Relaxed surfaces of CaZr2Ir2 (I4/mmm)

Miller indices refer to the conventional cell with roughly a = 3.4 Å, c = 17.5 Å. A slab's termination, or an adsorbate's site, needn't be the most stable one. Unless it was free, the lattice is the bulk crystal's, which may come from another functional.

A (114) slab (12 Ca, 24 Ir and 24 Zr atoms), relaxed in r2SCAN:
60
Lattice="9.5866 0 0 2.3966 9.9039 0 0 0 27.7778" pbc="T T F"
Zr 4.795 1.508 7.746
Ir 2.544 0.29 7.831
Ir 7.044 0.296 7.839
Zr 9.585 0.01 7.989
Ca 4.535 6.392 8.372
Ca 9.817 6.395 8.442
Zr 2.145 2.537 9.094
Zr 7.447 2.545 9.102
Ir 7.198 9.176 9.241
Ir 4.807 3.401 9.543
Ir 2.41 7.973 9.68
Ir 9.581 3.76 9.982
Zr 4.749 9.22 10.272
Zr 9.647 9.212 10.284
Ca 7.161 5.402 10.647
Ca 2.43 5.247 10.822
Zr 4.812 1.237 11.118
Zr 9.583 1.256 11.245
Ir 2.4 2.322 11.731
Ir 7.203 2.38 11.745
Ir 9.584 6.939 11.689
Ir 4.802 6.977 11.701
Zr 7.203 8.17 12.288
Zr 2.395 8.149 12.406
Ca 4.852 4.093 12.758
Ca 9.534 4.122 12.903
Zr 2.422 0.058 13.319
Zr 7.174 0.075 13.31
Ir 2.403 5.863 13.823
Ir 7.184 5.872 13.788
Ir 9.585 1.221 13.918
Ir 4.804 1.212 13.954
Zr 4.814 7.009 14.431
Zr 9.566 7.026 14.422
Ca 2.454 2.962 14.838
Ca 7.136 2.991 14.983
Zr 2.403 8.839 15.335
Zr 7.182 8.818 15.453
Ir 7.186 0.107 16.04
Ir 4.785 4.704 15.996
Ir 9.588 4.762 16.01
Ir 2.404 0.145 16.053
Zr 2.405 5.828 16.496
Zr 7.176 5.847 16.623
Ca 9.558 1.837 16.919
Ca 4.827 1.682 17.094
Zr 4.737 7.775 17.458
Zr 9.636 7.768 17.469
Ir 2.407 3.324 17.76
Ir 2.388 9.015 18.061
Ir 7.181 3.683 18.199
Ir 7.187 7.812 18.501
Zr 4.541 4.539 18.639
Zr 9.843 4.547 18.647
Ca 2.171 0.689 19.299
Ca 7.453 0.692 19.37
Zr 2.403 7.074 19.752
Ir 4.943 6.788 19.902
Ir 9.444 6.794 19.91
Zr 7.193 5.576 19.995

A (103) slab (5 Ca, 10 Ir and 10 Zr atoms), relaxed in r2SCAN:
25
Lattice="3.3894 0 0 -1.6947 10.0479 0 0 0 29.2237" pbc="T T F"
Zr 0 3.955 7.497
Ir 1.695 2.189 8.274
Ca 1.695 8.046 8.57
Ir 0 5.754 9.35
Zr 1.695 3.895 10.201
Zr 0 0.951 10.304
Ir 0 9.153 11.072
Ca 1.695 6.69 11.73
Ir 0 4.075 12.27
Zr 1.695 2.004 12.91
Zr 1.695 9.451 13.352
Ir 0 7.498 14.227
Ca 1.695 4.903 14.612
Ir 0 2.308 14.997
Zr 1.695 0.355 15.872
Zr 1.695 7.802 16.314
Ir 0 5.732 16.954
Ca 1.695 3.116 17.494
Ir 0 0.653 18.152
Zr 0 8.855 18.92
Zr 1.695 5.911 19.023
Ir 0 4.052 19.873
Ca 1.695 1.76 20.654
Ir 1.695 7.617 20.95
Zr 0 5.851 21.727

A (110) slab (6 Ca, 12 Ir and 12 Zr atoms), relaxed in r2SCAN:
30
Lattice="4.7933 0 0 -2.3966 8.6668 0 0 0 27.0032" pbc="T T F"
Ca 0 0 7.079
Ir 2.397 2.206 7.603
Zr 0 3.33 7.557
Zr 2.397 5.337 7.557
Ir 0 6.461 7.603
Ca 2.397 0 9.726
Ir 0 2.006 9.786
Ir 2.397 6.66 9.786
Zr 2.397 3.294 9.984
Zr 0 5.373 9.984
Ca 0 0 12.238
Ir 2.397 1.947 12.326
Zr 0 3.293 12.332
Zr 2.397 5.373 12.332
Ir 0 6.72 12.326
Ir 0 1.947 14.678
Zr 2.397 3.293 14.672
Zr 0 5.373 14.672
Ir 2.397 6.72 14.678
Ca 2.397 0 14.765
Zr 0 3.294 17.02
Zr 2.397 5.373 17.02
Ir 2.397 2.006 17.217
Ir 0 6.66 17.217
Ca 0 0 17.278
Ir 0 2.206 19.401
Zr 2.397 3.33 19.446
Zr 0 5.337 19.446
Ir 2.397 6.461 19.401
Ca 2.397 0 19.924

A (001) slab (4 Ca, 8 Ir and 8 Zr atoms), relaxed in r2SCAN:
20
Lattice="4.7933 0 0 0 4.7933 0 0 0 32.3535" pbc="T T F"
Ca 0 0 7.617
Ir 2.397 0 9.536
Ir 0 2.397 9.536
Zr 2.397 2.397 10.663
Zr 0 0 10.799
Zr 2.397 0 12.886
Zr 0 2.397 12.886
Ir 0 0 14.13
Ir 2.397 2.397 14.15
Ca 2.397 0 16.177
Ca 0 2.397 16.177
Ir 0 0 18.203
Ir 2.397 2.397 18.223
Zr 2.397 0 19.468
Zr 0 2.397 19.468
Zr 2.397 2.397 21.555
Zr 0 0 21.69
Ir 2.397 0 22.818
Ir 0 2.397 22.818
Ca 2.397 2.397 24.736

A (107) slab (12 Ca, 24 Ir and 24 Zr atoms), relaxed in r2SCAN with the first 22 atoms held:
60
Lattice="6.7787 0 0 -1.6947 14.6914 0 0 0 27.0167" pbc="T T F"
Ca 1.695 9.218 11.509
Ca 5.084 9.218 11.509
Ir 0 11.758 12.113
Ir 3.389 11.758 12.113
Zr 1.695 13.9 12.172
Zr 5.084 13.9 12.172
Zr 1.695 1.799 12.845
Zr 5.084 1.799 12.845
Ir 0 3.941 12.904
Ir 3.389 3.941 12.904
Ca 1.695 6.481 13.508
Ca 5.084 6.481 13.508
Ir 0 9.021 14.113
Ir 3.389 9.021 14.113
Zr 1.695 11.163 14.172
Zr 5.084 11.163 14.172
Zr 0 13.754 14.845
Zr 3.389 13.754 14.845
Ir 0 1.204 14.903
Ir 3.389 1.204 14.903
Ca 1.695 3.744 15.508
Ca 5.084 3.744 15.508
Ca 0.035 0.543 7.555
Zr 3.386 4.851 7.969
Zr -0.12 5.28 8.021
Zr 5.135 8.283 8.248
Zr 1.717 7.789 8.447
Ir 5.278 3.198 8.55
Ir 1.449 3.323 8.648
Ca 1.719 12.301 9.109
Ir 0.199 9.703 9.178
Ir 3.241 9.661 9.158
Ca 5.103 11.907 9.42
Zr 3.375 1.693 9.764
Ir 3.646 6.636 9.874
Ir -0.19 6.782 10.111
Ir -0.09 14.485 10.119
Ir 3.483 14.498 10.112
Zr 0.003 1.858 10.337
Zr 1.704 4.848 10.798
Zr 5.072 4.599 10.862
Zr 5.075 8.115 16.218
Zr 1.707 8.364 16.155
Zr -0.003 11.104 16.68
Ir 0.19 6.18 16.906
Ir 1.601 13.155 16.905
Ir 5.174 13.169 16.897
Ir 3.132 6.326 17.143
Zr 3.404 11.27 17.253
Ca 1.676 1.055 17.597
Ir -0.199 3.259 17.839
Ca 5.059 0.661 17.908
Ir 3.537 3.301 17.859
Ir 5.33 9.639 18.368
Ir 1.501 9.764 18.467
Zr 5.061 5.173 18.57
Zr 1.644 4.679 18.769
Zr 0.12 7.683 18.996
Zr 3.393 8.112 19.047
Ca -0.035 12.419 19.462

A (1 1 10) slab (16 Ca, 32 Ir and 32 Zr atoms), relaxed in r2SCAN:
80
Lattice="4.7933 0 0 0 29.5777 0 0 0 26.2561" pbc="T T F"
Ca 0 0.887 7.352
Zr 0 23.43 7.738
Zr 0 8.583 7.875
Ir 0 20.571 8.04
Ir 0 5.658 8.221
Ca 2.397 12.898 8.735
Zr 2.397 18.574 8.67
Ir 2.397 24.227 8.717
Ca 2.397 27.717 8.714
Zr 2.397 3.774 8.792
Ir 2.397 9.394 8.843
Zr 2.397 21.672 8.997
Ir 2.397 1.227 9.122
Zr 2.397 6.849 9.171
Ir 2.397 16.016 9.194
Zr 0 16.698 10.026
Ca 0 25.722 10.143
Ir 0 22.69 10.154
Zr 0 1.97 10.278
Ir 0 7.87 10.29
Ca 0 10.889 10.264
Ir 0 28.872 10.42
Zr 0 19.854 10.471
Ir 0 13.984 10.569
Zr 0 5.067 10.674
Zr 2.397 14.764 11.519
Ir 2.397 20.692 11.493
Ca 2.397 23.782 11.619
Zr 2.397 29.551 11.564
Ir 2.397 5.922 11.68
Zr 2.397 17.978 11.74
Ca 2.397 9.001 11.77
Ir 2.397 26.876 11.823
Zr 2.397 3.168 11.932
Ir 2.397 12.111 11.968
Ir 0 18.641 12.915
Zr 0 27.63 12.897
Zr 0 12.795 12.987
Ca 0 21.794 13.042
Ir 0 3.872 13.109
Ir 0 24.959 13.147
Ca 0 7.037 13.214
Ir 0 10.19 13.341
Zr 0 16.035 13.269
Zr 0 1.2 13.359
Ir 2.397 16.72 14.288
Zr 2.397 25.663 14.324
Ir 2.397 1.955 14.433
Zr 2.397 10.853 14.516
Ca 2.397 19.829 14.486
Ca 2.397 5.048 14.637
Ir 2.397 22.909 14.577
Zr 2.397 14.067 14.737
Zr 2.397 28.858 14.692
Ir 2.397 8.139 14.763
Zr 0 23.764 15.582
Ir 0 14.847 15.687
Zr 0 8.976 15.785
Ir 0 29.536 15.836
Ca 0 17.942 15.992
Ir 0 20.961 15.966
Zr 0 26.861 15.978
Ca 0 3.108 16.114
Ir 0 6.141 16.102
Zr 0 12.133 16.23
Ir 2.397 12.814 17.062
Zr 2.397 21.982 17.085
Ir 2.397 27.604 17.135
Zr 2.397 7.158 17.259
Ir 2.397 19.436 17.413
Ca 2.397 1.113 17.542
Ir 2.397 4.604 17.539
Ca 2.397 15.933 17.521
Zr 2.397 25.057 17.464
Zr 2.397 10.257 17.586
Ir 0 23.172 18.035
Ir 0 8.26 18.216
Zr 0 20.248 18.381
Zr 0 5.401 18.518
Ca 0 27.944 18.904

A (1 1 16) slab (11 Ca, 22 Ir and 22 Zr atoms), relaxed in r2SCAN with the first 27 atoms held:
55
Lattice="4.7933 0 0 2.3966 21.0409 0 0 0 29.1686" pbc="T T F"
Ir 2.397 6.321 11.787
Ir 4.793 14.51 12.446
Zr 4.793 1.414 12.567
Ca 2.397 9.324 12.61
Zr 4.793 17.234 12.653
Ir 4.793 4.137 12.774
Ir 2.397 12.326 13.433
Ca 4.793 7.14 13.597
Zr 2.397 15.05 13.641
Zr 4.793 20.271 13.554
Ir 2.397 1.954 13.761
Ir 4.793 10.142 14.42
Zr 2.397 18.087 14.541
Ca 2.397 4.956 14.584
Zr 4.793 12.866 14.628
Ir 2.397 20.811 14.748
Ir 2.397 7.958 15.407
Zr 4.793 15.903 15.528
Ca 4.793 2.772 15.571
Zr 2.397 10.682 15.615
Ir 4.793 18.627 15.736
Ir 4.793 5.774 16.395
Zr 2.397 13.719 16.515
Ca 2.397 0.588 16.559
Zr 4.793 8.498 16.602
Ir 2.397 16.443 16.723
Ir 2.397 3.59 17.382
Zr 4.793 4.108 7.812
Ir 4.793 6.659 8.094
Ca 2.397 20.725 8.676
Ir 2.397 3.622 8.858
Zr 2.397 6.133 8.9
Ca 4.793 17.157 9.496
Ir 4.793 2.689 10.182
Zr 2.397 1.272 10.28
Ca 2.397 13.983 10.536
Ir 4.793 19.835 10.558
Zr 4.793 5.768 10.671
Ir 2.397 16.628 11.491
Zr 2.397 3.755 11.621
Zr 2.397 19.17 11.572
Ca 4.793 11.607 11.671
Zr 4.793 11.498 17.49
Ir 4.793 14.132 17.515
Ca 2.397 19.274 17.529
Zr 2.397 6.253 17.619
Zr 4.793 4.044 18.37
Ir 2.397 11.936 18.516
Zr 2.397 9.314 18.552
Ca 4.793 16.728 18.678
Zr 4.793 7.283 19.516
Ir 4.793 9.871 19.531
Zr 2.397 3.821 20.222
Ir 2.397 6.391 20.247
Ir 4.793 4.8 20.74

A (001) slab (2 Ca, 4 Ir and 4 Zr atoms), relaxed in r2SCAN with the first 4 atoms held:
10
Lattice="3.3894 0 0 0 3.3894 0 0 0 30.3669" pbc="T T F"
Zr 1.695 1.695 12.879
Ir 0 0 14.19
Ca 1.695 1.695 16.177
Ir 0 0 18.163
Ca 0 0 7.563
Ir 1.695 1.695 9.431
Zr 0 0 10.798
Zr 1.695 1.695 19.459
Zr 0 0 21.499
Ir 1.695 1.695 22.621

A (2 1 15) slab (12 Ca, 24 Ir and 24 Zr atoms), relaxed in r2SCAN with the first 25 atoms held:
60
Lattice="7.5788 0 0 -3.7894 14.2951 0 0 0 26.7652" pbc="T T F"
Ca 3.032 4.822 11.186
Zr 1.516 10.437 11.32
Ir 3.789 1.809 11.387
Ir -0.758 9.04 11.903
Zr 1.516 0.412 11.97
Ca 0 6.027 12.105
Zr -1.516 11.643 12.239
Ir 0.758 3.015 12.306
Ir 3.789 10.245 12.822
Zr 6.063 1.617 12.889
Ca 4.547 7.233 13.024
Ir 5.305 4.22 13.225
Zr 3.032 12.848 13.158
Ir 0.758 11.451 13.741
Zr 3.032 2.822 13.808
Ca 1.516 8.438 13.943
Ir 2.274 5.425 14.144
Zr 0 14.054 14.077
Zr 0 4.028 14.727
Ir -2.274 12.656 14.66
Ca -1.516 9.643 14.862
Zr 0.758 0.964 14.996
Ir -0.758 6.631 15.063
Zr 4.547 5.233 15.646
Ir 2.274 13.861 15.579
Ca -2.509 12.09 6.874
Ca 5.1 0.364 8.035
Ir 4.906 9.181 7.962
Zr 2.284 9.771 8.128
Zr 3.268 6.695 8.52
Zr -0.554 7.34 8.761
Ca 1.631 2.027 9.102
Ir 1.472 11.96 9.116
Ir 1.049 5.432 9.24
Zr -0.801 10.64 9.2
Ir -1.218 13.236 9.287
Ca 6.126 3.66 10.04
Ir 1.669 8.139 10.031
Zr 3.935 12.573 9.969
Ir 5.165 6.486 10.284
Ir 6.828 0.679 10.515
Zr 4.398 9.024 10.489
Zr 0.744 13.672 11.094
Ca 3.097 10.948 15.686
Zr 5.163 1.905 16.001
Ir 2.843 0.729 16.45
Zr 1.789 6.853 16.449
Ir 0.977 9.386 16.636
Ir 4.534 7.589 16.933
Ca 0.027 12.174 17.032
Ir -0.215 2.833 17.128
Zr 2.293 3.185 17.154
Ir -2.49 10.458 17.619
Zr -0.624 5.367 17.727
Ir 4.815 3.84 17.896
Ca -3.321 13.573 17.851
Zr -0.875 8.588 18.194
Zr 2.939 9.139 18.378
Zr 3.826 5.974 18.815
Ir 1.285 6.882 18.923

A (112) slab (12 Ca, 24 Ir and 24 Zr atoms), relaxed in r2SCAN:
60
Lattice="8.992 0 0 0 9.5866 0 0 0 28.8797" pbc="T T F"
Ca 8.689 0 7.426
Zr 3.861 4.793 7.856
Ir 2.727 2.527 8.198
Ir 2.727 7.059 8.198
Zr 2.882 0 8.507
Zr 5.306 2.178 8.942
Zr 5.306 7.408 8.942
Ir 6.112 4.793 9.162
Ir 6.74 0 9.448
Ca 8.542 2.699 9.622
Ca 8.542 6.888 9.622
Ir 2.109 4.793 9.859
Ir 1.021 0 10.265
Zr 2.515 2.292 10.814
Zr 2.515 7.295 10.814
Zr 4.506 4.793 11.207
Zr 4.622 0 11.309
Ir 5.829 2.405 11.509
Ir 5.829 7.181 11.509
Ca 7.757 0 12.139
Ca 7.656 4.793 12.145
Ir 0.59 2.404 12.683
Ir 0.59 7.183 12.683
Zr 1.904 0 13.047
Zr 1.868 4.793 12.957
Zr 3.892 2.409 13.569
Zr 3.892 7.178 13.569
Ir 5.173 0 13.931
Ir 5.166 4.793 13.909
Ca 7.076 2.4 14.44
Ca 7.076 7.186 14.44
Ir 8.978 0 14.948
Ir 8.986 4.793 14.97
Zr 1.268 2.409 15.311
Zr 1.268 7.178 15.311
Zr 3.256 0 15.833
Zr 3.291 4.793 15.922
Ir 4.57 2.404 16.196
Ir 4.57 7.183 16.196
Ca 6.395 0 16.741
Ca 6.495 4.793 16.735
Ir 8.322 2.405 17.371
Ir 8.322 7.181 17.371
Zr 0.538 0 17.571
Zr 0.654 4.793 17.673
Zr 2.644 2.292 18.065
Zr 2.644 7.295 18.065
Ir 4.138 0 18.615
Ir 3.051 4.793 19.021
Ca 5.61 2.699 19.257
Ca 5.61 6.888 19.257
Ir 7.412 0 19.431
Ir 8.04 4.793 19.717
Zr 8.845 2.178 19.938
Zr 8.845 7.408 19.938
Zr 2.278 0 20.373
Ir 2.433 2.527 20.681
Ir 2.433 7.059 20.681
Zr 1.299 4.793 21.024
Ca 5.462 0 21.453

A (1 1 10) slab (8 Ca, 16 Ir and 16 Zr atoms), relaxed in r2SCAN with the first 15 atoms held:
40
Lattice="4.7933 0 0 0 14.7888 0 0 0 26.1191" pbc="T T F"
Ir 2.397 5.857 11.518
Zr 2.397 14.779 11.587
Ca 2.397 8.963 11.724
Zr 2.397 3.146 11.861
Ir 2.397 12.069 11.929
Ir 0 3.915 12.923
Zr 0 12.837 12.991
Ca 0 7.021 13.128
Zr 0 1.205 13.265
Ir 0 10.127 13.333
Ir 2.397 1.973 14.327
Zr 2.397 10.895 14.396
Ca 2.397 5.079 14.533
Ir 2.397 8.185 14.738
Zr 2.397 14.051 14.67
Ca 0 0.744 7.324
Zr 0 8.62 7.822
Ir 0 5.704 8.058
Zr 2.397 3.706 8.686
Ir 2.397 9.397 8.812
Ca 2.397 12.837 8.79
Zr 2.397 6.835 9.041
Ir 2.397 1.17 9.085
Zr 0 1.927 10.209
Ir 0 7.848 10.214
Ca 0 10.875 10.277
Zr 0 5.043 10.502
Ir 0 14.048 10.494
Ir 0 0.043 15.693
Zr 0 8.979 15.755
Ca 0 3.145 15.97
Ir 0 6.157 16.018
Zr 0 12.142 16.142
Ir 2.397 12.794 17.024
Zr 2.397 7.155 17.211
Ir 2.397 4.587 17.425
Ca 2.397 1.141 17.488
Zr 2.397 10.268 17.517
Ir 0 8.201 18.187
Zr 0 5.366 18.423

A (211) slab (7 Ca, 14 Ir and 14 Zr atoms), relaxed in r2SCAN:
35
Lattice="7.5788 0 0 2.2737 8.6998 0 0 0 25.2439" pbc="T T F"
Ir 3.611 5.568 7.6
Ca 5.569 0.037 7.664
Zr 4.332 3.228 7.773
Zr 6.47 5.519 8.175
Ir 6.754 2.764 8.613
Ir 8.856 6.362 8.897
Ca 1.717 0.246 9.114
Zr 1.537 3.707 9.173
Ir 3.694 2.275 10.086
Zr 3.829 5.772 10.082
Ir 6.177 6.995 10.318
Zr 5.986 3.675 10.905
Ca 6.146 0.43 10.981
Ir 0.822 2.501 11.486
Zr 8.326 5.908 11.509
Ir 3.029 7.312 12.056
Zr 3.061 3.755 12.343
Ca 3.032 0.528 12.622
Zr 5.276 6.001 12.901
Ir 5.307 2.444 13.187
Zr 7.589 3.848 13.735
Ir 7.515 7.255 13.758
Ca 7.496 0.627 14.263
Zr 2.351 6.081 14.339
Ir 2.159 2.761 14.926
Zr 4.508 3.984 15.162
Ir 4.643 7.481 15.158
Ca 4.346 0.81 16.13
Zr 6.8 6.049 16.071
Ir 7.059 3.395 16.347
Ir 9.162 6.992 16.631
Zr 1.866 4.237 17.069
Zr 4.005 6.529 17.47
Ca 0.494 1.019 17.58
Ir 4.725 4.188 17.644
